Relaxed point defects in K11Zr24N36 (P-31m)

Each is one defect in a periodic cell, named by the atoms that it adds and removes. Nearby atoms may have rearranged, and its site needn't be the most stable one. Unless it was free, the lattice is the bulk crystal's, which may come from another functional.

One interstitial H atom (HK11N36Zr24), relaxed in r2SCAN with the lattice free:
72
Lattice="0.0108 -0.0187 -9.1027 -5.7188 -9.8892 -0.0136 -5.7049 9.8811 0.0272" pbc="T T T"
N -5.72 -6.605 -9.096
N -8.552 -4.979 -9.075
N -2.841 1.645 -9.083
Zr -7.637 -6.563 -7.702
Zr -4.763 -4.952 -7.68
Zr -7.623 -3.295 -7.663
Zr -1.907 -3.317 -7.694
Zr -4.771 -1.67 -7.668
Zr -10.48 -1.639 -7.676
Zr -1.948 -0.076 -7.748
Zr -7.595 -0.014 -7.68
Zr -10.381 1.643 -7.735
Zr -4.751 1.643 -7.666
Zr -7.589 3.29 -7.654
Zr -4.756 4.948 -7.649
N -0.969 -1.648 -6.767
N -9.509 0.008 -6.753
N -6.66 -8.256 -6.665
N -6.668 -4.961 -6.705
N -9.524 -3.295 -6.703
N -3.807 -3.31 -6.708
N -6.665 -1.657 -6.692
N -3.799 -0.02 -6.718
N -6.651 1.636 -6.694
N -9.504 3.273 -6.704
N -3.791 3.288 -6.692
N -6.653 4.937 -6.679
H -6.307 -8.867 -5.921
K -2.852 -4.928 -4.566
K -5.718 -3.279 -4.552
K -8.71 -1.567 -4.555
K -2.731 -1.562 -4.57
K -5.727 -0.001 -4.552
K -8.703 1.578 -4.557
K -5.704 -6.648 -4.543
K -8.58 -4.93 -4.549
K -2.811 1.609 -4.53
K -5.722 3.306 -4.538
K -5.709 6.753 -4.541
N -4.762 -8.202 -2.392
N -7.63 -6.576 -2.413
N -4.774 -4.926 -2.412
N -7.627 -3.291 -2.399
N -1.914 -3.277 -2.415
N -10.468 -1.66 -2.367
N -4.771 -1.635 -2.407
N -7.626 0.013 -2.402
N -1.937 0.017 -2.379
N -4.767 1.665 -2.398
N -7.619 3.308 -2.394
N -4.758 4.953 -2.385
Zr -6.67 -8.239 -1.466
Zr -3.807 -6.568 -1.456
Zr -0.95 -1.623 -1.475
Zr -9.54 0.005 -1.461
Zr -6.669 -4.935 -1.445
Zr -9.528 -3.288 -1.418
Zr -3.816 -3.281 -1.447
Zr -6.682 -1.641 -1.435
Zr -3.829 0.006 -1.442
Zr -6.671 1.658 -1.434
Zr -3.812 3.302 -1.431
Zr -6.658 4.96 -1.421
N -5.726 -9.873 -0.042
N -2.86 -4.917 -0.012
N -5.717 -3.285 0
N -8.564 -1.651 0.001
N -2.872 -1.624 -0.002
N -5.732 0.012 0.001
N -8.578 1.669 0.012
N -5.717 3.302 0.013
N -5.709 6.585 0.014
